Relaxed structures: Pm-3m Ti3AlC(100) on Pm-3m NbRh3(100)

4 cells of Ti3AlC(100) on 5 of NbRh3(100), with [001] along [012]; the film is strained by +3.7% and +3.7% in the plane and −1.9% along its normal. The learned potential PET-MAD placed the film on the substrate, for up to three pairs of terminations. DFT then relaxed up to 6 Å on each side of the interface, with the rest of the substrate held and the rest of the film rigid, and the same atoms of each slab alone.

The interface (12 Al, 12 C, 15 Nb, 45 Rh and 36 Ti atoms), relaxed in r2SCAN+rVV10:
120
Lattice="3.8597 7.7194 0 -7.7194 3.8597 0 0 0 35.84" pbc="T T F"
Rh -1.93 1.93 7.108
Rh -5.789 5.789 7.108
Rh -1.93 5.789 7.108
Rh 1.93 5.789 7.108
Rh -1.93 9.649 7.108
Nb -7.717 3.859 7.155
Nb -3.857 3.859 7.155
Nb 0.002 3.859 7.155
Nb -3.857 7.719 7.155
Nb 0.002 7.719 7.155
Rh -0.001 1.928 8.966
Rh -5.791 3.86 8.967
Rh -1.932 3.86 8.967
Rh 1.928 3.86 8.967
Rh -3.86 5.788 8.966
Rh -0.001 5.788 8.966
Rh -1.932 7.719 8.967
Rh 1.928 7.719 8.967
Rh -3.86 9.648 8.966
Rh -0.001 9.648 8.966
Rh -1.929 1.93 10.917
Rh -5.789 5.789 10.917
Rh -1.929 5.789 10.917
Rh 1.93 5.789 10.917
Rh -1.929 9.649 10.917
Nb -0.001 0.001 10.955
Nb -3.86 3.86 10.955
Nb -0.001 3.86 10.955
Nb -3.86 7.72 10.955
Nb -0.001 7.72 10.955
Rh -3.858 1.93 12.837
Rh -0.001 1.93 12.837
Rh -5.797 3.859 12.849
Rh -1.923 3.861 12.847
Rh -3.863 5.789 12.838
Rh 0.003 5.786 12.834
Rh -5.788 7.714 12.841
Rh -1.932 7.719 12.813
Rh 1.926 7.725 12.841
Rh -3.864 9.652 12.833
Nb 0.008 0.026 14.762
Rh -1.88 1.944 14.797
Nb -0.013 3.832 14.764
Nb -3.858 3.86 14.812
Rh -5.843 5.781 14.796
Rh -1.91 5.836 14.773
Rh 1.931 5.788 14.768
Nb -3.84 7.724 14.805
Nb -0.024 7.721 14.8
Rh -1.956 9.6 14.774
Rh -3.897 5.821 16.618
Rh -5.778 7.723 16.619
Rh 1.912 7.715 16.606
Rh 0.032 9.617 16.625
Rh -5.777 3.79 16.674
Rh -1.938 3.936 16.691
Rh 0.004 5.73 16.677
Rh -3.862 9.719 16.698
Rh -1.935 7.713 16.946
Rh -0.004 1.92 17.043
Ti -2.092 2.346 18.421
Ti -5.638 5.352 18.417
Ti 0.156 7.262 18.432
Ti -4.029 8.157 18.435
Al 0.52 3.953 18.546
Al -2.446 5.709 18.528
Al -1.472 9.722 18.502
Al 3.252 7.616 18.585
C -1.961 2.846 20.482
Ti -3.887 3.785 20.544
C -5.773 4.808 20.476
C 0.016 6.738 20.484
C -3.882 8.631 20.488
Ti 0.016 1.934 20.557
Ti -0.997 4.804 20.63
Ti 1.902 5.706 20.619
Ti -1.914 7.718 20.555
Ti -2.93 10.595 20.627
Ti -4.785 6.696 20.727
Ti 1.031 8.617 20.718
Ti -1.932 2.872 22.574
Al 0.954 3.813 22.604
Ti -5.782 4.761 22.572
Al -2.881 5.75 22.608
Ti 0.005 6.696 22.574
Al 2.915 7.684 22.611
Ti -3.854 8.663 22.576
Al -0.969 9.61 22.595
Ti 0.003 1.888 24.614
C -1.925 2.856 24.629
Ti -3.857 3.818 24.614
C -5.785 4.785 24.629
Ti -0.959 4.784 24.612
Ti 1.933 5.748 24.614
Ti -4.818 6.714 24.612
C 0.004 6.715 24.629
Ti -1.927 7.678 24.614
C -3.855 8.645 24.629
Ti 0.971 8.643 24.612
Ti -2.889 10.573 24.612
Ti -1.926 2.853 26.645
Ti -5.785 4.783 26.645
Ti 0.004 6.713 26.645
Ti -3.856 8.643 26.645
Al 0.97 3.823 26.666
Al -2.89 5.753 26.666
Al 2.9 7.683 26.666
Al -0.96 9.612 26.666
Ti 0.006 1.889 28.501
Ti -3.854 3.819 28.501
Ti -0.962 4.782 28.505
Ti 1.936 5.749 28.501
Ti -4.822 6.712 28.505
Ti -1.924 7.679 28.501
Ti 0.968 8.642 28.505
Ti -2.892 10.571 28.505
C -1.925 2.853 28.785
C -5.785 4.783 28.785
C 0.005 6.713 28.785
C -3.855 8.643 28.785

The strained slab of Pm-3m Ti3AlC(100) alone (12 Al, 12 C and 36 Ti atoms), relaxed in r2SCAN+rVV10:
60
Lattice="3.8597 7.7194 0 -7.7194 3.8597 0 0 0 24" pbc="T T F"
Ti -1.934 2.856 6.845
Ti -5.793 4.785 6.845
Ti -0.003 6.714 6.845
Ti -3.865 8.646 6.845
Al 0.961 3.821 7.001
Al -2.898 5.751 7.001
Al 2.891 7.681 7.001
Al -0.969 9.61 7.001
C -1.934 2.856 8.842
C -5.794 4.786 8.842
C -0.004 6.715 8.842
C -3.864 8.645 8.842
Ti -0.004 1.891 8.872
Ti -3.863 3.821 8.871
Ti -0.969 4.786 8.871
Ti 1.926 5.751 8.871
Ti -4.828 6.715 8.871
Ti -1.934 7.681 8.871
Ti 0.961 8.645 8.872
Ti -2.898 10.575 8.872
Ti -1.933 2.856 10.886
Al 0.961 3.821 10.906
Ti -5.793 4.786 10.886
Al -2.898 5.751 10.906
Ti -0.004 6.716 10.886
Al 2.891 7.681 10.906
Ti -3.863 8.645 10.886
Al -0.969 9.611 10.906
Ti -0.005 1.891 12.93
C -1.934 2.858 12.944
Ti -3.865 3.82 12.93
C -5.793 4.788 12.944
Ti -0.967 4.786 12.928
Ti 1.925 5.75 12.93
Ti -4.826 6.716 12.928
C -0.004 6.718 12.944
Ti -1.935 7.68 12.93
C -3.863 8.648 12.944
Ti 0.963 8.646 12.928
Ti -2.897 10.576 12.928
Ti -1.934 2.856 14.961
Al 0.962 3.825 14.982
Ti -5.793 4.786 14.961
Al -2.898 5.755 14.982
Ti -0.004 6.716 14.961
Al 2.892 7.685 14.982
Ti -3.864 8.645 14.961
Al -0.968 9.615 14.982
Ti -0.002 1.892 16.817
Ti -3.862 3.822 16.817
Ti -0.97 4.784 16.821
Ti 1.928 5.751 16.817
Ti -4.83 6.714 16.821
Ti -1.932 7.681 16.817
Ti 0.96 8.644 16.821
Ti -2.9 10.574 16.821
C -1.933 2.856 17.101
C -5.793 4.786 17.101
C -0.003 6.716 17.101
C -3.863 8.646 17.101

The interface (12 Al, 12 C, 15 Nb, 45 Rh and 36 Ti atoms), relaxed in r2SCAN+rVV10:
120
Lattice="3.8597 7.7194 0 -7.7194 3.8597 0 0 0 35.84" pbc="T T F"
Rh -1.93 1.93 7.084
Nb -7.717 3.859 7.131
Nb -3.857 3.859 7.131
Nb 0.002 3.859 7.131
Rh -5.789 5.789 7.084
Rh -1.93 5.789 7.084
Rh 1.93 5.789 7.084
Nb -3.857 7.719 7.131
Nb 0.002 7.719 7.131
Rh -1.93 9.649 7.084
Rh -0.001 1.928 8.942
Rh -5.791 3.86 8.943
Rh -1.932 3.86 8.943
Rh 1.928 3.86 8.943
Rh -3.86 5.788 8.942
Rh -0.001 5.788 8.942
Rh -1.932 7.719 8.943
Rh 1.928 7.719 8.943
Rh -3.86 9.648 8.942
Rh -0.001 9.648 8.942
Nb -0.001 0.001 10.931
Rh -1.929 1.93 10.892
Nb -3.86 3.86 10.931
Nb -0.001 3.86 10.931
Rh -5.789 5.789 10.892
Rh -1.929 5.789 10.892
Rh 1.93 5.789 10.892
Nb -3.86 7.72 10.931
Nb -0.001 7.72 10.931
Rh -1.929 9.649 10.892
Rh 0 1.933 12.804
Rh -5.79 3.86 12.808
Rh -1.934 3.86 12.804
Rh 1.924 3.864 12.835
Rh -3.864 5.784 12.835
Rh -0.001 5.79 12.808
Rh -1.925 7.716 12.835
Rh 1.932 7.719 12.804
Rh -0.001 9.646 12.804
Rh -3.856 9.655 12.835
Rh -1.931 1.93 14.732
Nb -3.861 7.72 14.75
Nb -3.878 3.889 14.751
Nb 0.027 3.878 14.752
Rh -5.825 5.754 14.765
Rh -1.895 5.755 14.765
Rh 1.892 5.825 14.765
Nb -0.03 7.702 14.751
Rh -1.895 9.686 14.765
Nb -3.843 11.551 14.752
Rh -0.019 1.969 16.682
Rh -1.97 3.841 16.683
Rh 1.913 3.825 16.669
Rh -5.791 3.86 16.737
Rh -3.826 5.773 16.669
Rh -0.002 5.79 16.737
Rh 1.966 7.738 16.684
Rh -1.913 7.755 16.668
Rh 0.018 9.611 16.685
Rh -3.896 9.666 16.668
C -1.942 1.93 18.436
C -3.869 7.719 18.545
Ti -0.187 0.477 18.588
Ti -3.687 3.383 18.592
Ti -0.484 3.679 18.589
Ti 2.122 5.317 18.586
Ti -5.323 5.988 18.587
Ti -2.136 6.264 18.587
Ti 0.469 7.898 18.59
Ti -2.41 9.449 18.586
C -5.797 3.859 18.753
C -0.007 5.789 18.753
Ti -1.936 1.929 20.627
Ti -3.868 7.721 20.649
Ti -5.8 3.861 20.748
Ti -0.007 5.788 20.748
Al 0.956 2.889 20.853
Al -2.898 4.825 20.852
Al 2.881 6.756 20.852
Al -0.972 8.69 20.852
C -1.939 1.931 22.734
C -3.869 7.721 22.739
Ti -0.045 0.902 22.805
Ti -3.832 2.959 22.803
Ti -0.909 3.824 22.804
C -5.798 3.861 22.79
Ti 1.955 4.888 22.811
Ti -4.896 5.824 22.811
C -0.009 5.791 22.79
Ti -1.972 6.692 22.81
Ti 0.894 7.756 22.805
Ti -2.84 9.616 22.81
Ti -1.937 1.929 24.826
Al 0.955 2.897 24.829
Ti -5.797 3.858 24.826
Al -2.905 4.827 24.829
Ti -0.007 5.788 24.826
Al 2.885 6.757 24.829
Ti -3.867 7.718 24.826
Al -0.975 8.687 24.829
Ti -0.01 0.965 26.844
Ti -3.869 2.895 26.844
Ti -0.975 3.857 26.843
Ti 1.92 4.825 26.844
Ti -4.835 5.787 26.843
Ti -1.939 6.754 26.844
Ti 0.955 7.716 26.843
Ti -2.905 9.646 26.843
C -1.941 1.927 26.877
C -5.8 3.857 26.877
C -0.011 5.787 26.877
C -3.871 7.717 26.877
Al 0.955 2.895 28.702
Al -2.904 4.825 28.702
Al 2.885 6.755 28.702
Al -0.974 8.684 28.702
Ti -1.941 1.93 28.836
Ti -5.8 3.859 28.836
Ti -0.011 5.789 28.836
Ti -3.871 7.719 28.836

The strained slab of Pm-3m Ti3AlC(100) alone (12 Al, 12 C and 36 Ti atoms), relaxed in r2SCAN+rVV10:
60
Lattice="3.8597 7.7194 0 -7.7194 3.8597 0 0 0 24" pbc="T T F"
C -1.943 1.934 6.826
C -5.803 3.864 6.826
C -0.013 5.793 6.826
C -3.873 7.723 6.826
Ti -0.013 0.969 7.104
Ti -3.873 2.899 7.104
Ti -0.978 3.863 7.104
Ti 1.917 4.828 7.104
Ti -4.838 5.793 7.104
Ti -1.943 6.758 7.104
Ti 0.951 7.723 7.104
Ti -2.908 9.653 7.104
Ti -1.943 1.934 8.991
Al 0.952 2.899 8.98
Ti -5.803 3.863 8.991
Al -2.908 4.829 8.98
Ti -0.013 5.793 8.991
Al 2.881 6.758 8.98
Ti -3.873 7.723 8.991
Al -0.978 8.688 8.98
C -1.943 1.934 11.036
C -5.803 3.864 11.036
C -0.013 5.794 11.036
C -3.873 7.724 11.036
Ti -0.013 0.968 11.058
Ti -3.873 2.898 11.058
Ti -0.978 3.863 11.058
Ti 1.916 4.828 11.058
Ti -4.837 5.793 11.058
Ti -1.943 6.758 11.058
Ti 0.952 7.723 11.058
Ti -2.908 9.653 11.058
Ti -1.942 1.932 13.091
Al 0.951 2.9 13.094
Ti -5.801 3.862 13.091
Al -2.909 4.83 13.094
Ti -0.012 5.792 13.091
Al 2.88 6.76 13.094
Ti -3.871 7.721 13.091
Al -0.979 8.69 13.094
Ti -0.014 0.968 15.109
C -1.945 1.93 15.142
Ti -3.873 2.898 15.109
C -5.805 3.86 15.142
Ti -0.98 3.86 15.108
Ti 1.916 4.828 15.109
Ti -4.839 5.79 15.108
C -0.015 5.79 15.142
Ti -1.944 6.758 15.109
C -3.875 7.72 15.142
Ti 0.95 7.72 15.108
Ti -2.909 9.649 15.108
Al 0.951 2.898 16.967
Al -2.909 4.828 16.967
Al 2.881 6.758 16.967
Al -0.979 8.688 16.967
Ti -1.945 1.933 17.101
Ti -5.805 3.862 17.101
Ti -0.015 5.792 17.101
Ti -3.875 7.722 17.101

The interface (12 Al, 12 C, 15 Nb, 45 Rh and 36 Ti atoms), relaxed in r2SCAN+rVV10:
120
Lattice="3.8597 7.7194 0 -7.7194 3.8597 0 0 0 35.84" pbc="T T F"
Rh -3.858 1.93 7.082
Rh 0.002 1.93 7.082
Rh -5.787 3.857 7.082
Rh -1.927 3.857 7.082
Rh -3.858 5.789 7.082
Rh 0.002 5.789 7.082
Rh -5.787 7.717 7.082
Rh -1.927 7.717 7.082
Rh 1.932 7.717 7.082
Rh -3.858 9.649 7.082
Nb 0 0 8.839
Nb -3.859 3.859 8.839
Nb 0 3.859 8.839
Nb -3.859 7.719 8.839
Nb 0 7.719 8.839
Rh -1.93 1.929 8.88
Rh -5.79 5.788 8.88
Rh -1.93 5.788 8.88
Rh 1.93 5.788 8.88
Rh -1.93 9.648 8.88
Rh -3.859 1.929 10.815
Rh 0.001 1.929 10.815
Rh -5.791 3.859 10.816
Rh -1.931 3.859 10.816
Rh 1.929 3.859 10.816
Rh -3.859 5.788 10.815
Rh 0.001 5.789 10.815
Rh -1.931 7.719 10.816
Rh 1.929 7.719 10.816
Rh -3.859 9.648 10.815
Rh -1.921 1.927 12.738
Nb -7.715 3.86 12.707
Nb -3.859 3.854 12.708
Nb 0 3.859 12.697
Rh -5.788 5.798 12.738
Rh -1.931 5.78 12.738
Rh 1.921 5.79 12.738
Nb -3.861 7.723 12.707
Nb -0.005 7.718 12.708
Rh -1.93 9.648 12.728
Rh 0.045 1.938 14.698
Rh -5.761 3.835 14.674
Rh -1.921 3.813 14.697
Rh 1.921 3.904 14.698
Rh -3.86 5.789 14.655
Rh -0.045 5.779 14.697
Rh -1.959 7.742 14.675
Rh 1.93 7.718 14.655
Rh -0.024 9.619 14.674
Rh -3.836 9.677 14.674
Nb 0.008 0.056 16.466
Nb -3.802 3.851 16.465
Nb -3.918 7.727 16.466
Nb -0.008 7.66 16.465
Rh -1.967 1.88 16.642
Nb 0 3.858 16.581
Rh -5.741 5.752 16.643
Rh -1.979 5.825 16.642
Rh 1.966 5.837 16.643
Rh -1.93 9.649 16.73
C -3.859 5.787 18.291
C 1.932 7.719 18.292
Ti -0.56 1.755 18.734
C 0 3.857 18.733
Ti -5.279 4.05 18.727
Ti -2.102 4.418 18.734
Ti 0.566 5.957 18.736
Ti -5.619 7.152 18.736
Ti -2.431 7.522 18.72
Ti 0.196 9.145 18.719
C -1.929 9.646 18.739
Ti -4.051 10.157 18.728
Ti -3.855 5.788 20.615
Ti 1.928 7.723 20.615
Ti -1.927 9.641 20.746
Ti -0.004 3.855 20.772
Al -2.901 2.901 20.875
Al -6.762 4.818 20.873
Al -0.959 6.752 20.875
Al -4.827 8.677 20.873
C -3.862 5.787 22.734
C 1.928 7.716 22.734
Ti -0.903 1.889 22.815
Ti -4.89 3.893 22.81
C -0.002 3.857 22.807
Ti -1.97 4.758 22.816
Ti 0.9 5.824 22.815
Ti -5.754 6.814 22.814
Ti -2.831 7.679 22.809
Ti 0.035 8.746 22.811
C -1.932 9.647 22.797
Ti -3.898 10.547 22.808
Al -2.898 2.893 24.838
Ti -0.001 3.855 24.835
Al -6.758 4.823 24.838
Ti -3.86 5.785 24.835
Al -0.968 6.753 24.838
Ti 1.929 7.714 24.835
Al -4.828 8.683 24.838
Ti -1.931 9.644 24.835
Ti -0.968 1.923 26.852
Ti -4.828 3.853 26.852
C -0.004 3.853 26.885
Ti -1.933 4.821 26.852
C -3.864 5.783 26.885
Ti 0.961 5.783 26.852
Ti -5.792 6.751 26.852
Ti -2.898 7.713 26.852
C 1.926 7.713 26.885
Ti -0.003 8.681 26.852
C -1.934 9.643 26.885
Ti -3.862 10.61 26.852
Al -2.897 2.891 28.711
Al -6.757 4.821 28.711
Al -0.968 6.751 28.711
Al -4.827 8.681 28.711
Ti -0.004 3.856 28.845
Ti -3.864 5.785 28.845
Ti 1.926 7.715 28.845
Ti -1.934 9.645 28.845
